Relaxed structures: Nb(110) on LiTaO3(10−10) (lithium niobate structure)

The metal film is strained to fit the substrate, and the learned potential PET-MAD placed it. DFT then relaxed the substrate's upper half and the film's two nearest planes, with the rest of the film rigid.

The substrate's slab alone (24 Li, 72 O and 24 Ta atoms), relaxed in r2SCAN+rVV10:
120
Lattice="-3.5646 9.5902 0 -12.9007 -4.7951 0 0 0 28.4854" pbc="T T F"
O -6.363 -1.895 5.5
O -14.288 -0.325 5.5
O -8.145 2.9 5.5
O -16.07 4.471 5.5
Li -4.537 -1.643 6.149
Li -12.741 0.679 6.149
Li -6.319 3.152 6.149
Li -14.524 5.474 6.149
O -10.917 -2.257 6.429
O -5.072 1.772 6.428
O -12.699 2.538 6.429
O -6.854 6.567 6.428
O -9.426 0.166 6.499
O -2.361 0.91 6.499
O -11.209 4.961 6.499
O -4.143 5.705 6.499
Ta -0.813 -0.091 6.781
Ta -8.908 1.935 6.781
Ta -2.595 4.704 6.781
Ta -10.691 6.73 6.781
Ta -10.369 -1.19 7.727
Ta -3.961 1.321 7.727
Ta -12.152 3.605 7.727
Ta -5.743 6.116 7.727
O -8.408 -1.944 7.792
O -10.19 2.851 7.792
O -2.968 3.173 7.793
O -4.751 7.968 7.793
O -12.737 -3.861 8.012
O -4.291 -0.567 7.999
O -11.852 0.025 8
O -14.519 0.934 8.012
O -7.499 1.798 8.011
O -6.073 4.228 7.999
O -13.634 4.82 8
O -9.281 6.593 8.011
Li -7.583 -0.162 8.21
Li -1.18 2.362 8.211
Li -9.365 4.633 8.21
Li -2.962 7.157 8.211
O -10.741 -2.365 9.244
O -5.011 1.967 9.244
O -12.524 2.431 9.244
O -6.793 6.762 9.244
O -9.138 0.026 9.415
O -2.234 1.204 9.415
O -10.92 4.821 9.415
O -4.017 5.999 9.415
Ta -11.43 -4.249 9.463
Li -8.635 -3.21 9.463
Ta -4.98 -1.851 9.463
Li -2.185 -0.812 9.463
Ta -13.212 0.547 9.463
Li -10.417 1.586 9.463
Ta -6.762 2.944 9.463
Li -3.967 3.983 9.463
O -13.529 -1.327 9.662
O -6.443 -0.639 9.662
O -15.312 3.468 9.662
O -8.226 4.156 9.662
O -12.704 -3.593 10.742
Li -11.639 -1.553 10.667
Li -5.162 0.769 10.65
O -7.309 1.617 10.743
Li -6.82 5.608 10.672
O -3.992 -0.787 10.817
O -11.775 0.4 10.833
O -14.521 1.134 10.762
Li -12.652 3.447 10.789
O -5.759 4.001 10.816
O -13.521 5.193 10.828
O -9.097 6.42 10.765
Ta -8.06 -0.248 10.882
Ta -1.596 2.096 10.886
Ta -9.808 4.55 10.88
Ta -3.38 6.966 10.868
O -8.44 -2.134 11.035
O -10.337 2.689 11.077
O -3.072 3.344 11.095
O -4.949 8.076 11.058
Li -1.948 4.766 12.235
O -13.578 -1.407 12.299
O -6.547 -0.668 12.322
O -9.207 0.384 12.34
O -8.339 4.089 12.332
O -11.002 5.155 12.328
O -3.832 5.688 12.324
O -10.86 -2.342 12.437
O -2.057 0.888 12.356
O -5.113 1.884 12.387
O -15.515 3.418 12.391
O -6.912 6.667 12.423
Ta -9.109 -3.325 12.485
Ta -10.925 1.42 12.542
O -12.669 2.389 12.53
Ta -4.46 3.794 12.533
Ta -6.24 8.568 12.504
Li -8.293 2.16 13.237
Li -10.043 6.995 13.155
Li -0.242 0.112 13.343
Ta -5.664 0.477 13.444
Ta -12.213 -1.658 13.487
Ta -14.038 3.25 13.48
Ta -7.46 5.24 13.459
O -8.333 -2.257 13.744
O -10.141 2.502 13.779
O -3.209 3.389 13.763
O -13.445 5 13.835
O -5.004 8.218 13.785
O -4.102 -0.506 13.852
O -11.624 0.093 13.893
O -5.881 4.278 13.874
Li -8.438 -0.411 14.07
Li -2.015 2.006 14.108
Li -10.254 4.365 14.07
Li -3.697 6.852 14.071
O -12.977 -2.951 14.517
O -7.074 0.973 14.486
O -8.865 5.728 14.498
O -14.758 2.28 14.787

The substrate's slab alone (24 Li, 72 O and 24 Ta atoms), relaxed in r2SCAN+rVV10:
120
Lattice="-3.5646 9.5902 0 -12.9007 -4.7951 0 0 0 28.4854" pbc="T T F"
O -6.363 -1.895 5.5
O -14.288 -0.325 5.5
O -8.145 2.9 5.5
O -16.07 4.471 5.5
Li -4.537 -1.643 6.149
Li -12.741 0.679 6.149
Li -6.319 3.152 6.149
Li -14.524 5.474 6.149
O -10.917 -2.257 6.429
O -5.072 1.772 6.428
O -12.699 2.538 6.429
O -6.854 6.567 6.428
O -9.426 0.166 6.499
O -2.361 0.91 6.499
O -11.209 4.961 6.499
O -4.143 5.705 6.499
Ta -0.813 -0.091 6.781
Ta -8.908 1.935 6.781
Ta -2.595 4.704 6.781
Ta -10.691 6.73 6.781
Ta -10.369 -1.19 7.727
Ta -3.961 1.321 7.727
Ta -12.152 3.605 7.727
Ta -5.743 6.116 7.727
O -8.408 -1.944 7.792
O -10.19 2.851 7.792
O -2.968 3.173 7.793
O -4.751 7.968 7.793
O -12.737 -3.861 8.012
O -4.291 -0.567 7.999
O -11.852 0.025 8
O -14.519 0.934 8.012
O -7.499 1.798 8.011
O -6.073 4.228 7.999
O -13.634 4.82 8
O -9.281 6.593 8.011
Li -7.583 -0.162 8.21
Li -1.18 2.362 8.211
Li -9.365 4.633 8.21
Li -2.962 7.157 8.211
O -10.741 -2.365 9.244
O -5.011 1.967 9.244
O -12.524 2.431 9.244
O -6.793 6.762 9.244
O -9.138 0.026 9.415
O -2.234 1.204 9.415
O -10.92 4.821 9.415
O -4.017 5.999 9.415
Ta -11.43 -4.249 9.463
Li -8.635 -3.21 9.463
Ta -4.98 -1.851 9.463
Li -2.185 -0.812 9.463
Ta -13.212 0.547 9.463
Li -10.417 1.586 9.463
Ta -6.762 2.944 9.463
Li -3.967 3.983 9.463
O -13.529 -1.327 9.662
O -6.443 -0.639 9.662
O -15.312 3.468 9.662
O -8.226 4.156 9.662
Li -11.674 -1.57 10.706
Li -5.192 0.761 10.703
Li -13.457 3.225 10.706
Li -6.975 5.556 10.702
O -12.726 -3.632 10.765
O -3.986 -0.805 10.826
O -11.777 0.403 10.825
O -14.509 1.163 10.765
O -7.34 1.631 10.765
O -5.768 3.99 10.826
O -13.559 5.199 10.825
O -9.122 6.426 10.765
Ta -8.08 -0.275 10.891
Ta -1.63 2.123 10.891
Ta -9.862 4.52 10.891
Ta -3.412 6.918 10.891
O -8.395 -2.165 11.079
O -10.178 2.631 11.079
O -3.101 3.35 11.079
O -4.883 8.145 11.079
O -13.569 -1.419 12.306
O -6.535 -0.599 12.304
Li -0.165 -0.029 12.294
O -9.207 0.374 12.329
O -2.063 0.898 12.33
Li -8.379 2.31 12.291
O -15.351 3.377 12.306
O -8.317 4.196 12.304
Li -1.947 4.766 12.294
O -10.989 5.169 12.329
O -3.845 5.693 12.33
Li -10.161 7.105 12.291
Ta -9.159 -3.37 12.56
O -10.934 -2.488 12.559
Ta -10.941 1.425 12.56
O -5.217 1.925 12.55
O -12.716 2.308 12.559
Ta -4.467 3.762 12.56
O -6.999 6.72 12.55
Ta -6.249 8.557 12.56
Ta -12.238 -1.609 13.566
Ta -5.648 0.413 13.561
Ta -14.021 3.187 13.566
Ta -7.43 5.209 13.561
O -8.404 -2.233 13.729
O -10.186 2.562 13.729
O -3.15 3.403 13.729
O -4.932 8.198 13.729
O -4.016 -0.463 13.916
O -11.562 0.115 13.915
O -5.799 4.332 13.916
O -13.344 4.91 13.915
Li -8.424 -0.396 14.187
Li -1.971 1.998 14.19
Li -10.207 4.399 14.187
Li -3.753 6.793 14.19
O -13.037 -2.606 14.807
O -6.907 0.662 14.798
O -14.82 2.189 14.807
O -8.69 5.457 14.798

The strained film alone (72 Nb atoms), relaxed in r2SCAN+rVV10:
72
Lattice="-3.5646 9.5902 0 -12.9007 -4.7951 0 0 0 28.4854" pbc="T T F"
Nb -11.412 -3.662 17.322
Nb -8.941 -1.531 17.322
Nb -11.686 -0.731 17.322
Nb -3.726 -0.199 17.322
Nb -14.43 0.068 17.322
Nb -6.471 0.6 17.322
Nb -9.215 1.4 17.322
Nb -1.256 1.932 17.322
Nb -11.959 2.199 17.322
Nb -4 2.732 17.322
Nb -14.703 2.998 17.322
Nb -6.744 3.531 17.322
Nb -9.488 4.33 17.322
Nb -12.232 5.129 17.322
Nb -4.273 5.662 17.322
Nb -7.017 6.461 17.322
Nb -9.762 7.26 17.322
Nb -4.547 8.592 17.322
Nb -10.175 -2.599 19.513
Nb -12.919 -1.799 19.513
Nb -4.96 -1.267 19.513
Nb -7.704 -0.467 19.513
Nb -10.448 0.332 19.513
Nb -2.489 0.865 19.513
Nb -13.193 1.131 19.513
Nb -5.234 1.664 19.513
Nb -7.978 2.463 19.513
Nb -10.722 3.262 19.513
Nb -2.763 3.795 19.513
Nb -13.466 4.061 19.513
Nb -5.507 4.594 19.513
Nb -16.21 4.861 19.513
Nb -8.251 5.393 19.513
Nb -10.995 6.192 19.513
Nb -3.036 6.725 19.513
Nb -5.78 7.524 19.513
Nb -11.408 -3.664 21.819
Nb -8.937 -1.533 21.819
Nb -11.682 -0.734 21.819
Nb -3.722 -0.201 21.819
Nb -14.426 0.065 21.819
Nb -6.467 0.598 21.819
Nb -9.211 1.397 21.819
Nb -1.252 1.93 21.819
Nb -11.955 2.196 21.819
Nb -3.996 2.729 21.819
Nb -14.699 2.995 21.819
Nb -6.74 3.528 21.819
Nb -9.484 4.327 21.819
Nb -12.229 5.127 21.819
Nb -4.269 5.659 21.819
Nb -7.014 6.459 21.819
Nb -9.758 7.258 21.819
Nb -4.543 8.59 21.819
Nb -10.173 -2.599 24.149
Nb -12.917 -1.8 24.149
Nb -4.958 -1.267 24.149
Nb -7.702 -0.468 24.149
Nb -10.446 0.332 24.149
Nb -2.487 0.864 24.149
Nb -13.19 1.131 24.149
Nb -5.231 1.663 24.149
Nb -7.975 2.463 24.149
Nb -10.72 3.262 24.149
Nb -2.761 3.795 24.149
Nb -13.464 4.061 24.149
Nb -5.505 4.594 24.149
Nb -16.208 4.86 24.149
Nb -8.249 5.393 24.149
Nb -10.993 6.192 24.149
Nb -3.034 6.725 24.149
Nb -5.778 7.524 24.149
